Relaxed point defects in La3Sb5O12 (I-43m)

Each is one defect in a periodic cell, named by the atoms that it adds and removes. Nearby atoms may have rearranged, and its site needn't be the most stable one. Unless it was free, the lattice is the bulk crystal's, which may come from another functional.

Sn in place of one Sb atom (La24O96Sb39Sn, atomic moments summing to 0.8 μB), relaxed in r2SCAN:
160
Lattice="-11.1922 -11.1922 0 -11.1922 0 -11.1922 0 -11.1922 -11.1922" pbc="T T T"
O -18.296 -18.293 -20.56
O -15.257 -15.257 -20.499
Sb -16.798 -16.797 -19.942
Sb -13.99 -13.99 -19.598
Sn -19.55 -19.55 -19.549
Sb -11.192 -11.192 -19.284
O -9.668 -12.717 -18.698
O -12.717 -9.67 -18.699
O -18.296 -20.559 -18.293
O -20.563 -18.296 -18.296
O -13.093 -15.257 -18.319
O -15.256 -13.092 -18.32
O -10.054 -10.053 -18.14
O -12.257 -12.258 -18.024
Sb -16.799 -19.942 -16.798
Sb -19.942 -16.8 -16.8
Sb -13.661 -16.788 -16.788
La -11.195 -13.991 -16.794
Sb -16.787 -13.662 -16.79
La -13.991 -11.196 -16.794
La -8.393 -11.188 -16.812
La -11.189 -8.393 -16.81
O -12.43 -15.706 -15.706
O -15.707 -12.43 -15.707
O -6.682 -9.97 -15.694
O -9.971 -6.683 -15.694
O -10.114 -12.266 -15.576
O -12.267 -10.112 -15.573
O -15.257 -20.499 -15.257
O -13.093 -18.32 -15.256
O -20.499 -15.258 -15.259
O -9.302 -15.262 -15.263
O -18.319 -13.095 -15.259
O -7.13 -13.099 -15.266
O -15.262 -9.302 -15.261
O -13.099 -7.13 -15.264
O -12.721 -12.719 -14.889
O -9.66 -9.66 -14.912
Sb -11.187 -11.187 -14.337
Sb -13.99 -19.598 -13.99
La -11.195 -16.794 -13.991
Sb -19.597 -13.992 -13.992
Sb -13.991 -13.991 -13.991
Sb -8.398 -13.993 -13.993
La -16.793 -11.196 -13.991
La -5.599 -11.2 -13.991
Sb -13.993 -8.4 -13.991
Sb -8.393 -8.393 -13.999
La -11.2 -5.599 -13.991
Sb -16.788 -16.79 -13.661
O -15.256 -18.32 -13.092
O -18.319 -15.26 -13.095
O -7.129 -15.266 -13.101
O -15.265 -7.13 -13.098
O -9.668 -18.699 -12.717
O -12.721 -14.888 -12.719
O -14.891 -12.72 -12.721
O -3.699 -12.724 -12.725
O -18.698 -9.669 -12.716
O -7.502 -9.666 -12.724
O -9.665 -7.502 -12.725
O -12.724 -3.697 -12.723
O -15.706 -15.707 -12.43
O -6.679 -6.681 -12.434
O -12.256 -18.024 -12.258
O -10.114 -15.575 -12.267
O -18.023 -12.258 -12.257
O -6.844 -12.279 -12.278
O -15.575 -10.112 -12.267
O -4.362 -10.111 -12.277
O -12.278 -6.845 -12.28
O -10.112 -4.363 -12.276
Sb -11.191 -19.285 -11.193
La -13.99 -16.794 -11.195
La -8.393 -16.811 -11.189
Sb -11.187 -14.337 -11.187
La -16.793 -13.991 -11.195
La -5.599 -13.991 -11.2
Sb -19.285 -11.193 -11.192
Sb -14.337 -11.187 -11.187
Sb -8.07 -11.193 -11.193
Sb -3.132 -11.195 -11.195
La -16.812 -8.393 -11.186
La -5.599 -8.398 -11.195
Sb -11.193 -8.07 -11.194
La -13.99 -5.6 -11.2
La -8.397 -5.6 -11.196
Sb -11.195 -3.132 -11.194
O -10.053 -18.142 -10.054
O -12.266 -15.573 -10.111
O -15.575 -12.266 -10.112
O -4.363 -12.277 -10.111
O -18.143 -10.053 -10.051
O -6.836 -10.112 -10.111
O -10.113 -6.836 -10.113
O -12.276 -4.362 -10.11
O -6.682 -15.694 -9.971
O -15.696 -6.682 -9.971
O -4.515 -6.682 -9.959
O -6.683 -4.513 -9.958
O -12.717 -18.699 -9.67
O -9.66 -14.913 -9.659
O -18.698 -12.717 -9.668
O -7.502 -12.725 -9.665
O -14.914 -9.66 -9.66
O -3.699 -9.666 -9.666
O -12.725 -7.503 -9.666
O -9.666 -3.7 -9.665
O -15.262 -15.262 -9.302
O -7.128 -7.126 -9.295
Sb -5.597 -5.597 -8.73
La -11.188 -16.812 -8.394
Sb -13.992 -13.992 -8.399
Sb -8.394 -13.999 -8.393
La -16.812 -11.188 -8.393
La -5.6 -11.196 -8.398
Sb -13.998 -8.393 -8.393
Sb -8.399 -8.399 -8.399
Sb -2.8 -8.396 -8.396
La -11.195 -5.6 -8.398
Sb -8.396 -2.801 -8.395
Sb -11.193 -11.194 -8.07
O -9.665 -12.725 -7.502
O -12.725 -9.666 -7.503
O -13.099 -15.265 -7.129
O -15.264 -13.099 -7.13
O -7.128 -9.294 -7.126
O -9.296 -7.127 -7.128
O -12.278 -12.28 -6.846
O -10.113 -10.113 -6.836
O -9.97 -15.694 -6.684
O -6.679 -12.433 -6.681
O -15.696 -9.972 -6.682
O -4.515 -9.959 -6.682
O -12.432 -6.68 -6.679
O -1.25 -6.682 -6.681
O -9.958 -4.514 -6.683
O -6.682 -1.251 -6.683
La -11.2 -13.991 -5.6
La -13.991 -11.2 -5.6
La -8.397 -11.196 -5.6
Sb -5.598 -8.73 -5.597
La -11.195 -8.397 -5.6
Sb -8.729 -5.598 -5.598
Sb -2.477 -5.597 -5.597
Sb -5.596 -2.476 -5.598
O -6.683 -9.958 -4.513
O -9.958 -6.683 -4.514
O -1.244 -4.516 -4.515
O -4.516 -1.245 -4.516
O -10.112 -12.276 -4.364
O -12.276 -10.111 -4.362
O -12.725 -12.723 -3.698
O -9.666 -9.666 -3.699
Sb -11.194 -11.194 -3.132
Sb -8.396 -8.396 -2.801
Sb -2.804 -2.804 -2.804
Sb -5.597 -5.598 -2.476
O -6.682 -6.684 -1.251
O -4.516 -4.516 -1.245

Hg in place of one Sb atom (HgLa12O48Sb19, charge -1), loosely relaxed in r2SCAN:
80
Lattice="0 0 -11.1922 0 11.1922 0 11.1922 0 0" pbc="T T T"
Sb 3.12 0.02 -11.173
Sb 8.077 0.022 -11.171
Sb 0.024 3.125 -11.174
Sb 0.025 8.071 -11.172
O 4.34 1.099 -10.094
O 1.097 4.353 -10.1
O 10.116 6.839 -10.117
O 6.847 10.111 -10.116
O 6.773 4.515 -10.009
O 4.519 6.771 -10.009
O 7.511 1.518 -9.675
O 9.68 3.69 -9.656
O 1.521 7.515 -9.674
O 3.694 9.678 -9.655
O 4.192 4.188 -9.635
O 7.14 7.137 -9.354
Sb 5.596 5.593 -8.851
Sb 8.393 2.798 -8.396
La 11.176 5.576 -8.376
Sb 2.803 8.391 -8.396
Sb 8.395 8.388 -8.412
La 5.577 11.173 -8.38
Sb 0.023 0.02 -8.065
Hg 3.118 3.116 -8.084
O 9.68 1.539 -7.505
O 1.544 9.676 -7.503
O 9.267 7.118 -7.129
O 7.123 9.256 -7.13
O 4.19 1.566 -7.002
O 1.567 4.187 -7.003
O 10.121 10.116 -6.855
O 1.097 1.096 -6.841
O 6.77 1.187 -6.681
O 9.868 4.499 -6.691
O 1.198 6.77 -6.681
O 4.507 9.866 -6.691
Sb 5.592 2.346 -5.604
La 11.178 2.815 -5.611
Sb 2.355 5.589 -5.604
Sb 8.681 5.6 -5.59
La 11.167 8.416 -5.581
Sb 5.607 8.679 -5.59
La 2.818 11.172 -5.617
La 8.421 11.162 -5.581
O 9.939 6.667 -4.524
O 6.671 9.94 -4.526
O 10.116 1.075 -4.354
O 4.517 1.189 -4.423
O 1.198 4.515 -4.422
O 1.082 10.111 -4.354
O 7.142 1.83 -4.056
O 9.266 4.061 -4.073
O 1.843 7.139 -4.058
O 4.069 9.258 -4.074
O 1.523 1.516 -3.674
O 9.655 9.648 -3.702
Sb 0.025 0.02 -3.125
Sb 2.805 2.798 -2.8
Sb 8.394 2.776 -2.805
La 11.168 5.612 -2.777
Sb 2.784 8.391 -2.804
Sb 8.385 8.381 -2.813
La 5.614 11.162 -2.774
Sb 5.608 5.603 -2.519
O 7.122 4.061 -1.94
O 4.067 7.119 -1.94
O 3.695 1.54 -1.513
O 1.544 3.69 -1.516
O 9.655 7.494 -1.543
O 7.496 9.651 -1.544
O 4.506 4.501 -1.335
O 6.671 6.668 -1.258
O 6.85 1.079 -1.082
O 10.121 4.337 -1.078
O 1.081 6.84 -1.082
O 4.333 10.117 -1.075
La 5.576 2.815 -0.023
La 2.822 5.575 -0.025
La 8.419 5.612 -0.034
La 5.615 8.419 -0.034

Hg in place of one Sb atom (HgLa12O48Sb19, charge +1), loosely relaxed in r2SCAN:
80
Lattice="0 0 -11.1922 0 11.1922 0 11.1922 0 0" pbc="T T T"
La 5.586 2.838 -11.151
La 8.39 5.587 -11.181
La 2.793 5.63 -11.125
La 5.494 8.403 -11.115
O 6.765 10.113 -10.164
O 4.327 1.1 -10.09
O 1.093 4.362 -10.105
O 10.122 6.845 -10.124
O 6.745 4.534 -9.874
O 7.482 1.522 -9.67
O 9.67 3.715 -9.658
O 1.575 7.5 -9.618
O 3.684 9.648 -9.606
O 4.19 4.378 -9.518
O 4.236 7.07 -9.25
O 7.029 7.116 -9.315
Sb 5.621 5.592 -8.594
Sb 8.388 2.804 -8.406
La 0.063 5.629 -8.408
Sb 2.823 8.379 -8.374
Sb 8.345 8.377 -8.42
La 5.523 11.089 -8.394
Sb 11.162 0.09 -8.101
Hg 3.167 3.076 -8.02
O 9.69 1.53 -7.528
O 1.592 9.65 -7.515
O 9.326 7.148 -7.178
O 4.15 1.443 -7.051
O 7.037 9.201 -7.14
O 1.679 4.383 -7.015
O 1.943 7.071 -6.958
O 4.23 9.27 -6.966
O 1.105 1.1 -6.865
O 10.135 10.098 -6.903
O 6.725 1.101 -6.695
O 9.976 4.545 -6.711
La 0.08 8.409 -5.698
La 2.803 11.091 -5.674
Sb 5.596 2.285 -5.6
La 0.04 2.841 -5.617
Sb 2.599 5.593 -5.575
Sb 8.756 5.61 -5.608
Sb 5.591 8.506 -5.606
La 8.412 11.12 -5.596
O 10.082 6.667 -4.613
O 6.572 9.9 -4.626
O 4.503 1.098 -4.473
O 1.311 4.54 -4.461
O 10.109 1.097 -4.405
O 1.043 10.113 -4.424
O 1.888 7.117 -4.166
O 4.062 9.198 -4.159
O 7.116 1.85 -4.082
O 9.282 4.089 -4.087
O 9.624 9.648 -3.759
O 1.525 1.524 -3.705
Sb 0.004 0.032 -3.174
Sb 2.794 2.801 -2.803
Sb 8.376 2.805 -2.822
La 0.022 5.588 -2.802
Sb 2.779 8.378 -2.849
Sb 8.382 8.389 -2.826
La 5.606 11.121 -2.786
Sb 5.584 5.606 -2.436
O 7.111 4.09 -1.919
O 4.019 7.147 -1.869
O 7.458 9.652 -1.581
O 3.678 1.529 -1.507
O 1.541 3.712 -1.524
O 9.662 7.522 -1.54
O 4.489 4.546 -1.21
O 6.798 1.097 -1.09
O 10.106 4.361 -1.092
O 6.584 6.671 -1.123
O 1.08 6.848 -1.072
O 4.299 10.097 -1.062
Sb 8.027 0.028 -0.002
Sb 3.096 0.085 -0.034
Sb 0.004 3.144 -0.001
Sb 11.149 8.085 -0.048

Hg in place of one Sb atom (HgLa12O48Sb19, atomic moments summing to 0.8 μB), loosely relaxed in r2SCAN:
80
Lattice="0 0 -11.1922 0 11.1922 0 11.1922 0 0" pbc="T T T"
Sb 8.063 0.025 -11.175
La 5.579 2.822 -11.19
Sb 0.016 3.132 -11.18
La 2.819 5.582 -11.188
O 4.348 1.085 -10.095
O 1.085 4.369 -10.109
O 10.123 6.838 -10.118
O 6.824 10.113 -10.129
O 6.749 4.531 -9.974
O 4.41 6.88 -9.77
O 7.503 1.523 -9.674
O 9.672 3.702 -9.657
O 1.537 7.503 -9.659
O 4.185 4.234 -9.598
O 3.694 9.666 -9.64
O 7.116 7.126 -9.334
Sb 5.59 5.595 -8.769
Sb 8.387 2.807 -8.404
La 0.009 5.588 -8.375
Sb 2.757 8.432 -8.438
Sb 8.387 8.383 -8.413
La 5.571 11.143 -8.375
Sb 11.167 0.075 -8.074
Hg 3.146 3.086 -8.053
O 9.682 1.544 -7.513
O 1.555 9.666 -7.504
O 9.298 7.128 -7.14
O 7.11 9.235 -7.122
O 4.183 1.505 -7.014
O 1.603 4.237 -7.013
O 10.131 10.113 -6.868
O 1.098 1.085 -6.839
O 1.44 6.88 -6.788
O 4.409 9.658 -6.79
O 6.761 1.156 -6.682
O 9.897 4.512 -6.695
Sb 5.597 2.323 -5.598
La 0.008 2.828 -5.616
Sb 2.437 5.594 -5.607
Sb 8.705 5.6 -5.588
La 0.002 8.405 -5.609
Sb 5.608 8.627 -5.59
La 2.825 11.142 -5.626
La 8.42 11.144 -5.579
O 6.644 9.931 -4.55
O 9.991 6.662 -4.549
O 10.116 1.085 -4.37
O 4.515 1.156 -4.433
O 1.236 4.53 -4.445
O 1.069 10.112 -4.38
O 7.131 1.839 -4.065
O 9.273 4.071 -4.077
O 1.867 7.125 -4.081
O 4.076 9.236 -4.086
O 1.525 1.52 -3.687
O 9.644 9.649 -3.719
Sb 0.021 0.024 -3.14
Sb 2.796 2.805 -2.809
Sb 8.387 2.787 -2.811
La 11.188 5.597 -2.787
Sb 2.786 8.384 -2.808
Sb 8.381 8.391 -2.819
La 5.617 11.144 -2.772
Sb 5.606 5.601 -2.492
O 7.118 4.071 -1.93
O 4.055 7.128 -1.895
O 7.485 9.652 -1.556
O 3.688 1.542 -1.514
O 1.54 3.697 -1.524
O 9.658 7.509 -1.54
O 4.503 4.511 -1.297
O 6.644 6.663 -1.206
O 6.838 1.087 -1.084
O 10.111 4.339 -1.087
O 1.079 6.838 -1.074
O 4.321 10.112 -1.065
Sb 3.116 0.075 -0.029
La 8.411 5.599 -0.014
Sb 11.158 8.07 -0.039
La 5.59 8.41 -0.005

Hg in place of one Sb atom (HgLa12O48Sb19, charge +3), loosely relaxed in r2SCAN:
80
Lattice="0 0 -11.1922 0 11.1922 0 11.1922 0 0" pbc="T T T"
Sb 0.044 3.011 -11.179
La 2.8 5.598 -11.191
La 5.452 2.793 -11.139
O 10.317 6.74 -10.227
O 6.617 10.163 -10.164
O 6.662 4.492 -9.973
O 4.532 6.637 -10.014
O 1.357 3.811 -9.813
O 3.481 1.497 -9.692
O 7.393 1.535 -9.66
O 9.725 3.64 -9.7
O 1.613 7.482 -9.736
O 3.832 9.604 -9.604
O 4.003 4.094 -9.255
O 7.154 7.121 -9.322
Sb 5.638 5.622 -8.735
La 5.453 0.051 -8.399
Sb 2.776 2.815 -8.377
Sb 8.417 2.763 -8.43
La 0.038 5.548 -8.399
Sb 2.838 8.393 -8.395
Sb 8.391 8.398 -8.405
Sb 0.041 0.014 -8.181
O 9.721 1.49 -7.552
O 1.611 9.731 -7.483
O 1.354 1.38 -7.381
O 9.339 7.147 -7.15
O 4.001 1.938 -7.095
O 1.872 4.048 -7.146
O 7.154 9.318 -7.125
O 6.661 1.22 -6.701
O 10.002 4.512 -6.679
O 1.217 6.663 -6.665
O 10.319 10.229 -6.738
O 4.531 10.014 -6.637
La 2.799 0.003 -5.597
La 8.412 -0.001 -5.596
Sb 5.637 2.455 -5.569
La 0.039 2.793 -5.644
Sb 2.477 5.597 -5.597
Sb 8.765 5.595 -5.597
La 0.036 8.396 -5.551
Sb 5.64 8.733 -5.626
O 4.53 1.178 -4.554
O 10.317 0.966 -4.451
O 1.217 4.529 -4.532
O 10.003 6.675 -4.516
O 6.661 9.973 -4.495
O 7.153 1.865 -4.069
O 1.876 7.142 -4.051
O 4.003 9.255 -4.093
O 9.338 4.041 -4.044
O 1.358 9.807 -3.816
O 1.612 1.458 -3.713
O 9.725 9.7 -3.64
Sb 0.046 11.176 -3.015
Sb 2.838 2.798 -2.801
Sb 8.389 2.789 -2.793
La 0.038 5.64 -2.797
Sb 2.773 8.377 -2.814
Sb 8.418 8.429 -2.764
La 5.453 11.139 -2.794
Sb 5.64 5.564 -2.458
O 7.153 4.066 -1.868
O 4.001 7.096 -1.937
O 3.828 1.588 -1.588
O 1.61 3.713 -1.463
O 9.721 7.553 -1.49
O 3.482 9.691 -1.499
O 7.392 9.658 -1.537
O 1.356 7.377 -1.388
O 4.529 4.554 -1.178
O 6.66 6.698 -1.221
O 6.615 1.029 -1.029
O 10.32 4.453 -0.964
La 5.454 8.399 -0.052
Hg 2.92 -0.001 0
Sb 7.937 0.001 -0.001
La 8.413 5.596 0
Sb 0.045 8.175 -0.019

Hg in place of one Sb atom (HgLa12O48Sb19, charge +2, atomic moments summing to 0.8 μB), loosely relaxed in r2SCAN:
80
Lattice="0 0 -11.1922 0 11.1922 0 11.1922 0 0" pbc="T T T"
Sb 7.938 0.008 -11.187
Sb 0.024 2.97 -11.165
La 8.394 5.552 -11.175
Sb 0.007 8.046 -11.169
La 5.461 2.78 -11.094
La 2.788 5.533 -11.142
O 6.621 10.181 -10.151
O 10.158 6.76 -10.108
O 4.514 6.668 -9.984
O 6.637 4.49 -9.934
O 1.346 3.795 -9.813
O 9.727 3.652 -9.663
O 3.693 9.629 -9.665
O 3.59 1.552 -9.638
O 7.406 1.559 -9.637
O 1.539 7.422 -9.612
O 7.139 7.133 -9.32
O 3.996 4.158 -9.203
Sb 5.619 5.649 -8.714
La 5.462 0.098 -8.413
Sb 8.413 2.795 -8.399
La 0.038 5.554 -8.376
Sb 2.793 8.4 -8.379
Sb 8.403 8.403 -8.424
Sb 2.803 2.847 -8.344
Sb 0.022 0.029 -8.221
O 9.724 1.53 -7.541
O 1.547 9.75 -7.531
O 1.343 1.38 -7.394
O 7.15 9.361 -7.178
O 1.846 4.052 -7.142
O 9.298 7.168 -7.127
O 3.994 1.989 -7.033
O 10.23 10.229 -6.831
O 6.636 1.263 -6.703
O 1.221 6.683 -6.657
O 4.538 10.038 -6.707
O 9.991 4.542 -6.649
La 2.788 0.049 -5.66
Sb 5.65 8.756 -5.701
La 8.392 0.021 -5.638
La 0.038 2.818 -5.638
Sb 8.746 5.619 -5.573
La 11.186 8.432 -5.594
Sb 5.617 2.482 -5.542
Sb 2.46 5.67 -5.524
O 4.512 1.21 -4.524
O 1.22 4.538 -4.511
O 9.972 6.701 -4.49
O 6.673 9.965 -4.542
O 10.158 1.088 -4.432
O 1.143 10.128 -4.332
O 4.034 9.25 -4.215
O 7.137 1.871 -4.059
O 9.298 4.065 -4.023
O 1.884 7.154 -4.042
O 1.541 1.581 -3.773
O 9.683 9.698 -3.681
Sb 0.008 0.026 -3.147
Sb 2.794 2.813 -2.793
Sb 8.401 2.768 -2.789
La 11.186 5.599 -2.762
Sb 2.978 8.362 -2.831
Sb 8.411 8.415 -2.779
La 5.53 11.147 -2.821
Sb 5.649 5.49 -2.438
O 4.033 6.976 -1.945
O 7.149 4.014 -1.829
O 3.692 1.528 -1.563
O 9.682 7.514 -1.496
O 4.013 9.666 -1.525
O 7.438 9.669 -1.529
O 1.548 3.661 -1.443
O 4.537 4.486 -1.156
O 6.673 6.651 -1.23
O 1.142 6.859 -1.065
O 6.621 1.045 -1.013
O 10.231 4.359 -0.965
La 5.531 8.371 -0.047
Hg 3.073 11.157 -0.035

Mg in place of one Sb atom (La12MgO48Sb19, charge -1), loosely relaxed in r2SCAN:
80
Lattice="0 0 -11.1922 0 11.1922 0 11.1922 0 0" pbc="T T T"
Sb 8.03 0.021 -11.172
La 2.806 5.528 -11.15
La 8.401 5.602 -11.187
Sb 0.03 8.03 -11.168
La 5.537 2.802 -11.148
O 10.147 6.788 -10.101
O 6.788 10.14 -10.105
O 4.178 1.152 -10.038
O 1.158 4.168 -10.034
O 6.72 4.502 -9.975
O 4.505 6.713 -9.979
O 9.668 3.674 -9.664
O 3.677 9.661 -9.667
O 7.462 1.543 -9.65
O 1.547 7.451 -9.646
O 4.112 4.108 -9.388
O 7.146 7.145 -9.348
Sb 5.52 5.517 -8.78
La 5.538 0.041 -8.389
Sb 8.383 2.806 -8.386
La 0.047 5.534 -8.383
Sb 2.809 8.378 -8.386
Sb 8.391 8.387 -8.413
Sb 0.003 0.001 -8.109
Mg 3.04 3.04 -8.146
O 9.672 1.529 -7.523
O 1.533 9.667 -7.522
O 4.117 1.804 -7.081
O 1.81 4.117 -7.078
O 9.284 7.124 -7.128
O 7.127 9.278 -7.13
O 1.167 1.167 -7.032
O 10.152 10.146 -6.818
O 6.721 1.218 -6.694
O 9.945 4.513 -6.679
O 1.23 6.721 -6.691
O 4.516 9.945 -6.682
La 2.81 0.044 -5.667
Sb 5.527 2.414 -5.671
La 0.049 2.811 -5.663
Sb 2.426 5.526 -5.669
La 8.399 -0.001 -5.602
Sb 8.715 5.598 -5.596
La 0.004 8.394 -5.596
Sb 5.601 8.718 -5.599
O 4.507 1.215 -4.478
O 1.229 4.505 -4.475
O 9.945 6.679 -4.513
O 6.682 9.949 -4.517
O 10.146 1.092 -4.413
O 1.095 10.144 -4.411
O 7.146 1.842 -4.051
O 9.283 4.066 -4.069
O 1.85 7.144 -4.052
O 4.071 9.278 -4.072
O 1.548 1.548 -3.747
O 9.678 9.676 -3.691
Sb 0.03 0.027 -3.169
Sb 2.809 2.804 -2.814
Sb 8.39 2.781 -2.806
La 0.004 5.594 -2.798
Sb 2.789 8.388 -2.806
Sb 8.412 8.408 -2.787
La 5.597 11.191 -2.797
Sb 5.599 5.592 -2.473
O 7.127 4.062 -1.911
O 4.068 7.12 -1.916
O 3.677 1.525 -1.529
O 1.531 3.667 -1.526
O 9.679 7.508 -1.519
O 7.503 9.674 -1.523
O 4.515 4.51 -1.243
O 6.681 6.678 -1.245
O 6.788 1.089 -1.054
O 1.092 6.784 -1.052
O 4.367 10.136 -1.055
O 10.146 4.374 -1.049
Sb 11.189 3.083 -0.002
La 5.598 8.396 0
Sb 3.088 11.188 -0.003

Mg in place of one Sb atom (La12MgO48Sb19, charge +1), loosely relaxed in r2SCAN:
80
Lattice="0 0 -11.1922 0 11.1922 0 11.1922 0 0" pbc="T T T"
Sb 2.873 0.016 -11.175
Sb 7.962 0.012 -11.181
La 5.486 2.79 -11.156
Sb 0.005 8.233 -11.17
O 10.236 6.815 -10.206
O 6.663 10.133 -10.175
O 4.085 1.126 -10.067
O 1.155 4.278 -10.096
O 6.716 4.49 -10.014
O 4.519 6.712 -10.03
O 3.622 9.695 -9.764
O 7.431 1.52 -9.673
O 9.67 3.674 -9.696
O 1.532 7.513 -9.737
O 4.1 4.128 -9.433
O 7.174 7.148 -9.405
Sb 5.531 5.511 -8.82
La 5.483 0.034 -8.403
Sb 8.393 2.776 -8.417
La 0.024 5.564 -8.407
Sb 2.797 8.399 -8.444
Sb 8.394 8.371 -8.418
Mg 3.075 3.018 -8.178
Sb 11.188 11.174 -8.04
O 9.667 1.495 -7.517
O 1.558 9.632 -7.457
O 9.312 7.108 -7.159
O 4.096 1.759 -7.069
O 1.811 4.078 -7.116
O 7.109 9.238 -7.13
O 1.151 1.093 -6.908
O 6.711 1.176 -6.703
O 9.962 4.49 -6.7
O 1.252 6.704 -6.677
O 4.498 9.922 -6.665
O 10.203 10.118 -6.711
Sb 2.455 5.438 -5.756
Sb 5.523 2.374 -5.686
Sb 5.653 8.684 -5.667
La 8.406 0.001 -5.562
La 0.026 2.785 -5.626
Sb 8.75 5.58 -5.609
La 2.804 11.164 -5.58
La 0.091 8.382 -5.514
O 4.513 1.164 -4.485
O 1.253 4.516 -4.488
O 10.026 6.646 -4.542
O 6.658 9.918 -4.519
O 10.234 0.99 -4.374
O 9.311 4.03 -4.085
O 7.17 1.784 -4.042
O 1.852 7.216 -3.977
O 4.003 9.304 -4.009
O 1.533 1.456 -3.677
O 1.358 9.851 -3.698
O 9.741 9.684 -3.634
Sb 0.003 0.024 -2.958
Sb 2.799 2.747 -2.792
Sb 8.391 2.771 -2.822
La 0.095 5.677 -2.809
Sb 2.769 8.427 -2.763
Sb 8.436 8.407 -2.786
La 5.516 11.113 -2.816
Sb 5.651 5.524 -2.508
O 7.108 4.061 -1.953
O 4.005 7.182 -1.891
O 1.56 3.732 -1.558
O 7.425 9.636 -1.559
O 3.625 1.427 -1.498
O 9.737 7.557 -1.507
O 3.642 9.823 -1.367
O 4.5 4.528 -1.266
O 6.661 6.676 -1.28
O 1.359 7.489 -1.342
O 6.666 1.021 -1.06
O 10.205 4.478 -1.074
La 5.516 8.377 -0.084
Sb 11.19 3.148 -0.018
La 2.808 5.609 -0.024
La 8.406 5.631 -0.001

Mg in place of one Sb atom (La12MgO48Sb19, atomic moments summing to 0.8 μB), loosely relaxed in r2SCAN:
80
Lattice="0 0 -11.1922 0 11.1922 0 11.1922 0 0" pbc="T T T"
La 5.527 2.803 -11.167
La 2.809 5.524 -11.169
Sb 8.036 0.077 -11.116
Sb 0.083 8.033 -11.115
O 10.147 6.789 -10.114
O 6.793 10.142 -10.114
O 4.157 1.168 -10.023
O 1.169 4.165 -10.03
O 6.713 4.518 -10.009
O 4.523 6.709 -10.009
O 9.667 3.681 -9.659
O 3.685 9.662 -9.658
O 7.467 1.55 -9.644
O 1.553 7.458 -9.644
O 4.118 4.112 -9.397
O 7.167 7.16 -9.396
Sb 5.517 5.513 -8.791
La 5.528 0.023 -8.39
Sb 8.391 2.817 -8.376
La 0.03 5.524 -8.387
Sb 2.82 8.385 -8.377
Sb 8.39 8.383 -8.404
Mg 3.034 3.026 -8.169
Sb 0 11.187 -8.093
O 9.666 1.534 -7.513
O 1.538 9.659 -7.511
O 4.117 1.8 -7.082
O 1.806 4.112 -7.084
O 9.27 7.11 -7.117
O 7.115 9.258 -7.115
O 1.167 1.164 -7.027
O 10.152 10.149 -6.792
O 6.71 1.184 -6.676
O 9.935 4.533 -6.66
O 1.19 6.709 -6.676
O 4.538 9.933 -6.66
La 2.81 0.025 -5.67
Sb 5.516 2.405 -5.682
La 0.03 2.808 -5.67
Sb 2.408 5.511 -5.683
Sb 8.661 5.592 -5.601
La 11.18 8.389 -5.584
Sb 5.598 8.658 -5.602
La 8.393 11.176 -5.584
O 4.523 1.186 -4.486
O 1.189 4.52 -4.486
O 10.147 1.079 -4.407
O 9.743 6.775 -4.418
O 6.778 9.744 -4.419
O 1.084 10.142 -4.406
O 9.269 4.077 -4.082
O 4.084 9.264 -4.08
O 7.166 1.798 -4.032
O 1.804 7.164 -4.032
O 1.553 1.55 -3.737
O 9.662 9.658 -3.692
Sb 0.084 0.08 -3.163
Sb 2.821 2.816 -2.809
Sb 8.39 2.789 -2.809
La 11.183 5.611 -2.804
Sb 2.795 8.387 -2.808
La 5.611 11.177 -2.802
Sb 8.456 8.453 -2.74
Sb 5.598 5.591 -2.531
O 7.115 4.077 -1.933
O 4.082 7.113 -1.929
O 3.686 1.536 -1.531
O 1.539 3.681 -1.535
O 9.661 7.504 -1.533
O 7.5 9.658 -1.538
O 6.776 6.774 -1.443
O 4.538 4.533 -1.257
O 6.793 1.079 -1.051
O 1.083 6.791 -1.052
O 10.155 4.403 -1.045
O 4.402 10.15 -1.043
Sb 0 3.1 -0.006
La 8.394 5.61 -0.016
La 5.611 8.393 -0.015
Sb 3.1 11.189 -0.004

Mg in place of one Sb atom (La12MgO48Sb19, charge +3), loosely relaxed in r2SCAN:
80
Lattice="0 0 -11.1922 0 11.1922 0 11.1922 0 0" pbc="T T T"
Sb 0.037 3.004 -11.177
La 5.434 2.796 -11.095
O 10.318 6.744 -10.222
O 6.554 10.172 -10.174
O 6.657 4.502 -9.975
O 4.519 6.658 -10.015
O 1.355 3.797 -9.808
O 1.596 7.512 -9.765
O 3.672 9.777 -9.781
O 3.48 1.45 -9.74
O 9.718 3.65 -9.696
O 7.377 1.544 -9.649
O 4.005 4.081 -9.282
O 7.153 7.115 -9.314
Sb 5.634 5.635 -8.742
Sb 2.839 8.495 -8.498
La 5.434 0.097 -8.396
Sb 2.794 2.774 -8.418
Sb 8.419 2.769 -8.423
La 0.063 5.549 -8.396
Sb 8.394 8.386 -8.394
Sb 0.035 0.017 -8.188
O 9.714 1.495 -7.541
O 1.601 9.768 -7.513
O 1.354 1.385 -7.394
O 1.91 4.03 -7.163
O 4.006 1.914 -7.11
O 9.356 7.142 -7.148
O 7.157 9.308 -7.118
O 6.656 1.218 -6.69
O 10.033 4.515 -6.675
O 1.259 6.668 -6.672
O 4.522 10.015 -6.66
O 10.33 10.227 -6.735
La 8.424 0 -5.597
Sb 5.633 2.449 -5.556
La 0.065 2.795 -5.642
Sb 2.505 5.584 -5.61
Sb 8.785 5.592 -5.598
Sb 5.638 8.741 -5.639
La 2.797 11.19 -5.596
La 0.068 8.391 -5.543
O 4.517 1.178 -4.534
O 1.26 4.522 -4.526
O 10.03 6.67 -4.519
O 6.66 9.974 -4.505
O 10.316 0.972 -4.447
O 7.153 1.874 -4.074
O 4.008 9.283 -4.082
O 9.358 4.042 -4.047
O 1.906 7.168 -4.026
O 1.354 9.816 -3.807
O 1.594 1.43 -3.682
O 9.719 9.693 -3.651
Sb 0.035 11.176 -3.005
Sb 8.394 2.797 -2.803
La 0.072 5.647 -2.8
Sb 2.798 8.414 -2.777
Sb 8.42 8.421 -2.771
La 5.438 11.098 -2.802
Sb 2.84 2.695 -2.698
Sb 5.637 5.551 -2.451
O 7.157 4.073 -1.879
O 4.008 7.109 -1.912
O 9.717 7.54 -1.498
O 7.381 9.649 -1.544
O 3.477 9.737 -1.453
O 3.67 1.411 -1.416
O 1.601 3.678 -1.426
O 1.353 7.388 -1.378
O 4.52 4.532 -1.177
O 6.659 6.688 -1.221
O 6.55 1.015 -1.017
O 10.33 4.455 -0.966
La 5.437 8.391 -0.095
Sb 7.893 0 -0.001
La 2.797 5.598 -0.004
La 8.424 5.594 -0.002
Sb 0.034 8.187 -0.018
Mg 3.169 11.19 -0.002
